Relaxed point defects in IrRu15Os16Si32 (Im-3m)

Each is one defect in a periodic cell, named by the atoms that it adds and removes. Nearby atoms may have rearranged, and its site needn't be the most stable one. Unless it was free, the lattice is the bulk crystal's, which may come from another functional.

One interstitial H atom (HIrOs16Ru15Si32), relaxed in r2SCAN with the lattice free:
65
Lattice="5.8648 5.8636 -5.8622 5.8648 5.8642 5.8628 5.8648 -5.8636 5.8622" pbc="T T T"
Os 5.867 5.864 -2.945
Si 10.129 4.406 -1.555
Si 4.417 4.396 -1.462
Si 7.316 4.396 -1.462
Si 10.26 7.337 -1.466
Ru 5.867 -0.003 0.011
Os 5.867 2.928 0
Ru 8.808 2.929 -0.006
Os 11.731 2.858 0.031
Ru 5.867 5.861 0
Os 8.802 5.864 -0.004
Ru 11.731 5.927 0.031
Ru 8.801 8.797 -0.003
Si 1.487 1.482 1.485
Si 4.405 1.465 1.465
Si 7.328 1.465 1.465
Si 10.246 1.482 1.485
Si 4.402 4.397 1.464
Si 7.331 4.397 1.464
Si 10.24 4.399 1.5
Si 13.223 4.399 1.5
Si 7.329 7.328 1.466
Si 10.266 7.326 1.466
Si 10.255 10.242 1.475
Ru 2.92 0.007 2.914
Os 5.867 0.004 2.949
Ru 8.814 0.007 2.914
Os 2.936 2.928 2.929
Ru 5.867 2.934 2.933
Os 8.798 2.928 2.929
Ru 11.731 2.931 2.941
Os 5.867 5.862 2.943
Ru 8.794 5.863 2.933
Os 11.731 5.861 2.944
Os 8.811 8.784 2.916
Ru 11.731 8.797 2.927
Ru 5.867 -2.943 2.954
Si 7.469 -1.457 4.307
Si 7.338 1.474 4.396
Si 10.269 1.467 4.401
Si 13.194 1.467 4.401
Si 4.384 4.378 4.38
Si 7.349 4.378 4.38
Si 10.267 4.397 4.402
Si 13.196 4.397 4.402
Si 7.357 7.337 4.377
Si 10.27 7.326 4.4
Si 13.193 7.326 4.4
Si 16.106 7.337 4.377
H 5.867 -1.474 5.208
Ru 8.79 -2.934 5.856
Os 8.796 0 5.858
Ru 8.797 2.934 5.859
Os 11.731 2.93 5.874
Os 5.867 2.952 5.862
Ir 5.867 5.853 5.863
Os 8.788 5.865 5.86
Os 14.675 5.865 5.86
Si 7.332 1.463 7.328
Si 10.269 1.464 7.328
Si 7.343 4.378 7.337
Si 10.272 4.397 7.323
Si 13.191 4.397 7.323
Ru 8.804 0 8.795
Os 8.787 2.921 8.778
